Relaxed structures from a DFT study of the aqueous equilibrium [LaCl(H2O)7]²⁺ + Cl⁻ ⇌ [LaCl2(H2O)7]⁺

They can include metastable forms and fragments. Learned potentials proposed many of the starting structures.

A dissolved species (2 Cl, 14 H, 1 La and 7 O atoms, charge +1, singlet), relaxed in B3LYP-D4 in a continuum of water:
24
pbc="F F F"
La 0.019 0.079 0.037
Cl -2.94 0.778 -0.113
Cl 2.043 2.068 1.037
O -0.441 2.42 -1.127
O -1.055 -0.593 -2.294
O -0.855 1.259 2.246
O -1.406 -1.733 1.332
O 0.838 -2.336 -0.712
O 1.608 -0.947 1.891
O 1.967 0.446 -1.713
H 0.063 3.14 -0.714
H -1.379 2.626 -0.968
H -0.99 -1.531 -2.533
H -2.008 -0.411 -2.212
H -1.751 1.591 2.065
H -0.314 2.044 2.439
H -2.355 -1.571 1.198
H -1.256 -2.645 1.035
H 1.206 -2.377 -1.609
H 1.553 -2.647 -0.133
H 2.123 -0.194 2.229
H 1.168 -1.332 2.666
H 1.685 0.641 -2.622
H 2.476 1.223 -1.426

A dissolved species (2 Cl, 12 H, 1 La and 6 O atoms, charge +1, singlet), relaxed in B3LYP-D4 in a continuum of water:
21
pbc="F F F"
La -0.401 -0.51 -0.252
Cl -1.738 -2.865 0.784
Cl -0.944 -1.622 -2.886
O 0.603 -1.096 2.153
O -2.263 0.363 1.404
O 1.834 -1.86 -0.52
O 1.061 0.698 -2.187
O -1.733 1.49 -1.337
O 0.75 1.609 0.791
H 0.067 -1.823 2.514
H 0.531 -0.381 2.805
H -2.037 1.161 1.91
H -2.569 -0.282 2.062
H 2.422 -1.871 0.251
H 2.401 -1.652 -1.279
H 2.022 0.605 -2.095
H 0.823 0.153 -2.959
H -1.221 2.044 -1.948
H -2.165 2.107 -0.726
H 1.043 2.271 0.146
H 1.514 1.461 1.37

A dissolved species (2 Cl, 10 H, 1 La and 5 O atoms, charge +1, singlet), relaxed in B3LYP-D4 in a continuum of water:
18
pbc="F F F"
La 0.465 -0.554 0.216
Cl 0.828 -1.766 -2.382
Cl 1.937 -1.515 2.469
O -1.728 0.002 1.517
O -1.035 -2.69 0.195
O -0.932 0.998 -1.398
O 2.596 0.482 -0.878
O 0.713 1.882 1.205
H 2.729 1.44 -0.794
H -1.069 0.685 -2.306
H -1.874 -2.679 0.682
H -2.568 -0.316 1.15
H 0.574 2.577 0.541
H -1.229 -3.11 -0.659
H -1.81 1.261 -1.079
H -1.876 0.937 1.733
H 2.708 0.28 -1.821
H 1.571 2.086 1.609

A dissolved species (2 Cl, 14 H, 1 La and 7 O atoms, charge +1, singlet), relaxed in B3LYP-D4 in a continuum of water:
24
pbc="F F F"
La 0.044 0.034 -0.032
Cl -2.924 0.782 -0.214
Cl 2.33 1.67 0.869
O -0.402 2.42 -1.105
O -1.067 -0.785 -2.288
O -0.845 1.311 2.123
O -1.543 -1.834 0.959
O 1.233 -2.233 -0.671
O 1.253 -1.046 2.078
O 1.812 0.422 -2.005
H 0.103 3.171 -0.757
H -1.338 2.621 -0.929
H -0.963 -1.728 -2.491
H -2.025 -0.642 -2.194
H -1.719 1.676 1.902
H -0.311 2.066 2.419
H -1.345 -2.129 1.862
H -2.436 -1.45 1
H 1.88 -2.107 -1.384
H 1.744 -2.576 0.08
H 1.923 -0.389 2.337
H 0.698 -1.17 2.865
H 1.441 0.864 -2.786
H 2.457 1.051 -1.637

A dissolved species (2 Cl, 14 H, 1 La and 7 O atoms, charge +1, singlet), relaxed in B3LYP-D4 in a continuum of water:
24
pbc="F F F"
La 0.039 0.061 -0.036
Cl -0.173 1.797 -2.464
Cl 1.712 0.477 2.448
O -1.427 0.055 2.169
O 2.51 0.79 -0.634
O 0.647 -1.283 -2.243
O 1.439 -2.083 0.649
O -0.083 2.599 0.714
O -1.546 -2.057 -0.101
O -2.479 0.741 -0.641
H -2.415 -1.788 -0.442
H -2.955 1.209 0.063
H 0.925 -2.893 0.794
H 2.943 1.096 0.182
H -0.808 0.056 2.92
H 0.053 3.2 -0.037
H 1.507 -1.734 -2.23
H -1.99 -0.725 2.295
H 0.703 -0.638 -2.969
H 0.606 2.825 1.361
H -2.362 1.394 -1.355
H -1.251 -2.767 -0.693
H 2.59 1.522 -1.267
H 1.817 -1.853 1.517

A dissolved species (2 Cl, 12 H, 1 La and 6 O atoms, charge +1, singlet), relaxed in B3LYP-D4 in a continuum of water:
21
pbc="F F F"
La -0.215 0.255 -0.162
Cl -0.062 1.086 -2.942
Cl -0.667 1.268 2.566
O -1.321 2.618 -0.361
O -0.916 -1.97 -1.396
O 1.801 1.806 0.507
O -2.643 -0.413 0.557
O 2.012 -0.753 -1.188
O 0.7 -1.535 1.525
H -1.059 3.151 -1.129
H -1.256 3.204 0.41
H -0.218 -2.405 -1.911
H -1.28 -2.664 -0.824
H 1.726 2.085 1.435
H 2.68 1.4 0.428
H -2.84 -0.242 1.492
H -2.949 -1.318 0.385
H 2.003 -0.683 -2.157
H 2.183 -1.689 -0.999
H 1.535 -1.987 1.327
H 0.785 -1.212 2.437

A dissolved species (2 Cl, 10 H, 1 La and 5 O atoms, charge +1, singlet), relaxed in B3LYP-D4 in a continuum of water:
18
pbc="F F F"
La -0.675 -0.106 -0.463
Cl -1.433 -0.093 -3.199
Cl -3.294 -0.867 0.376
O 0.91 1.953 -0.881
O 1.474 -1.104 -1.623
O -0.466 -2.621 0.156
O -1.713 1.99 0.702
O 0.932 -0.133 1.615
H 1.862 1.78 -0.813
H -1.041 -3.035 0.818
H 0.767 -0.795 2.305
H 2.258 -1.139 -1.051
H -2.485 1.827 1.268
H 0.412 -3.017 0.28
H 1.773 -0.668 -2.437
H 1.095 0.699 2.088
H -1.13 2.574 1.213
H 0.755 2.753 -0.355

A dissolved species (2 Cl, 12 H, 1 La and 6 O atoms, charge +1, singlet), relaxed in B3LYP-D4 in a continuum of water:
21
pbc="F F F"
La 0.206 0.427 -0.067
Cl 0.725 3.048 0.963
Cl 0.542 -1.416 -2.477
O -1.571 0.844 -1.949
O 0.684 -0.099 2.488
O 1.826 1.441 -1.87
O 2.324 -1.098 0.121
O -1.1 -1.813 0.373
O -2.047 1.078 1.118
H -2.009 1.701 1.861
H 2.294 -1.739 -0.61
H 0.429 -1 2.745
H 1.689 2.35 -2.181
H -1.436 0.146 -2.614
H -0.89 -2.514 -0.267
H -1.024 -2.226 1.247
H 0.235 0.481 3.124
H -2.509 0.805 -1.706
H 1.788 0.878 -2.663
H 2.425 -1.624 0.931
H -2.582 0.331 1.433

A dissolved species with 12 outer waters (2 Cl, 38 H, 1 La and 19 O atoms, charge +1, singlet), relaxed in B3LYP-D4 in a continuum of water:
60
pbc="F F F"
La 0.689 0.189 -0.19
Cl -2.36 0.879 -0.361
Cl 3.458 1.629 0.238
O 0.444 2.284 -1.887
O -0.343 -1.36 -2.062
O -0.122 2.392 1.209
O -0.744 -1.482 1.215
O 2.095 -2.027 -0.008
O 1.719 -0.034 2.21
O 2.463 -0.105 -2.224
H 0.725 3.103 -1.429
H -0.44 2.464 -2.281
H 0.356 -1.975 -2.379
H -1.064 -1.93 -1.701
H -1.017 2.458 0.826
H 0.39 3.143 0.822
H -0.21 -2.248 1.532
H -1.234 -1.146 2.018
H 2.135 -2.498 -0.864
H 1.734 -2.678 0.636
H 2.495 0.553 2.206
H 1.233 0.148 3.053
H 2.198 0.408 -3.034
H 3.256 0.338 -1.875
O 1.979 -2.717 -2.709
H 2.351 -3.257 -3.422
H 2.398 -1.828 -2.768
O -3.436 1.538 2.556
H -3.004 2.363 2.828
H -3.166 1.417 1.62
O -0.956 0.099 -4.379
H -1.434 0.886 -4.045
H -0.803 -0.444 -3.573
O 1.558 4.093 -0.101
H 2.358 3.536 0.032
H 1.83 5.013 0.038
O 0.762 -3.717 1.683
H 1.011 -4.139 2.518
H 0.23 -4.377 1.167
O -2.046 2.358 -3.053
H -2.442 1.98 -2.236
H -2.578 3.136 -3.278
O -0.86 -5.216 0.103
H -0.414 -5.594 -0.67
H -1.38 -4.453 -0.246
O -1.973 -0.653 3.447
H -2.511 0.139 3.214
H -1.196 -0.296 3.934
O 1.522 1.369 -4.288
H 1.24 1.963 -3.56
H 0.69 0.869 -4.475
O -2.121 -2.874 -0.646
H -1.798 -2.322 0.112
H -3.081 -2.751 -0.687
O -0.282 3.025 3.898
H -0.278 2.841 2.928
H -1.2 3.255 4.108
O 0.325 0.472 4.496
H 0.116 1.44 4.424
H 0.736 0.34 5.364

A dissolved species with 12 outer waters (2 Cl, 36 H, 1 La and 18 O atoms, charge +1, singlet), relaxed in B3LYP-D4 in a continuum of water:
57
pbc="F F F"
La -1.359 0.087 0.027
Cl -2.921 1.366 -2.156
Cl -2.612 1.351 2.527
O -0.636 2.545 -0.152
O -1.697 -1.94 -1.678
O 0.631 0.353 1.79
O -3.799 -0.812 0.465
O 0.732 -0.051 -1.559
O -0.956 -2.212 1.367
H -0.251 2.832 -1.017
H 0.038 2.799 0.517
H -0.816 -2.39 -1.709
H -2.3 -2.584 -1.254
H 0.326 -0.058 2.628
H 1.49 -0.093 1.579
H -4.111 -0.558 1.348
H -3.768 -1.798 0.455
H 0.435 0.323 -2.431
H 0.889 -1.011 -1.727
H -0.048 -2.567 1.2
H -0.956 -1.942 2.311
O -0.306 0.952 -3.864
H -0.583 0.084 -4.24
H -1.13 1.257 -3.42
O 1.282 3.014 1.847
H 1.138 2.045 1.963
H 0.622 3.436 2.446
O 1.59 -3.065 0.81
H 2.208 -2.309 0.976
H 1.989 -3.845 1.224
O -0.851 3.898 3.355
H -0.743 3.888 4.319
H -1.423 3.124 3.159
O 2.761 3.425 -0.438
H 2.269 3.408 0.418
H 3.439 4.111 -0.345
O -3.103 -3.426 0.244
H -3.458 -4.276 0.544
H -2.308 -3.227 0.794
O 3.02 -0.79 1.168
H 3.728 -0.682 1.821
H 3.257 -0.211 0.389
O 0.74 3.363 -2.372
H 0.813 2.582 -2.946
H 1.56 3.386 -1.83
O 3.302 0.756 -0.994
H 2.388 0.516 -1.277
H 3.232 1.711 -0.769
O -0.835 -0.894 3.809
H -1.531 -0.207 3.715
H -0.759 -1.082 4.757
O 0.877 -2.777 -1.764
H 1.328 -3.323 -2.424
H 1.226 -3.037 -0.875
O -1.466 -1.503 -4.46
H -0.922 -2.248 -4.758
H -1.659 -1.696 -3.515

A dissolved species with 12 outer waters (2 Cl, 36 H, 1 La and 18 O atoms, charge +1, singlet), relaxed in B3LYP-D4 in a continuum of water:
57
pbc="F F F"
La -0.662 1.381 -0.159
Cl -1.095 2.297 -2.975
Cl -0.811 2.719 2.73
O -2.317 3.404 -0.312
O -1.017 -0.871 -1.371
O 1.006 3.408 0.205
O -2.8 0.392 0.885
O 1.706 1.047 -1.239
O 0.578 -0.325 1.362
H -2.287 3.767 -1.212
H -2.298 4.177 0.306
H -0.258 -1.456 -1.611
H -1.66 -1.455 -0.908
H 1.072 3.668 1.139
H 1.88 3.059 -0.04
H -2.989 0.477 1.854
H -2.936 -0.56 0.671
H 1.802 1.031 -2.218
H 2.157 0.238 -0.899
H 1.386 -0.706 0.932
H 0.803 -0.127 2.3
O 1.077 -2.516 -2.041
H 0.864 -3.461 -2.069
H 1.32 -2.258 -2.976
O 0.719 0.318 4.031
H 0.343 1.21 3.859
H 1.512 0.46 4.57
O -3.153 0.711 3.575
H -2.518 1.454 3.555
H -2.636 -0.03 3.969
O 2.574 -1.283 -0.147
H 3.475 -1.626 0.057
H 2.156 -1.885 -0.808
O -0.88 -2.633 2.108
H -1.163 -2.316 2.994
H -0.343 -1.883 1.768
O 1.58 1.068 -4
H 0.698 1.492 -3.885
H 2.107 1.696 -4.519
O 1.681 -1.659 -4.502
H 1.627 -0.681 -4.406
H 0.94 -1.906 -5.1
O 5.096 -2.222 0.44
H 5.793 -1.578 0.235
H 5.214 -2.414 1.384
O -0.425 -2.397 -6.175
H -1.241 -2.549 -5.672
H -0.254 -3.242 -6.619
O -2.197 5.329 1.611
H -1.699 4.703 2.177
H -1.569 6.043 1.419
O -2.754 -2.264 0.237
H -3.424 -2.955 0.124
H -2.148 -2.549 0.974
O -1.463 -1.299 4.501
H -1.536 -1.675 5.391
H -0.633 -0.766 4.499
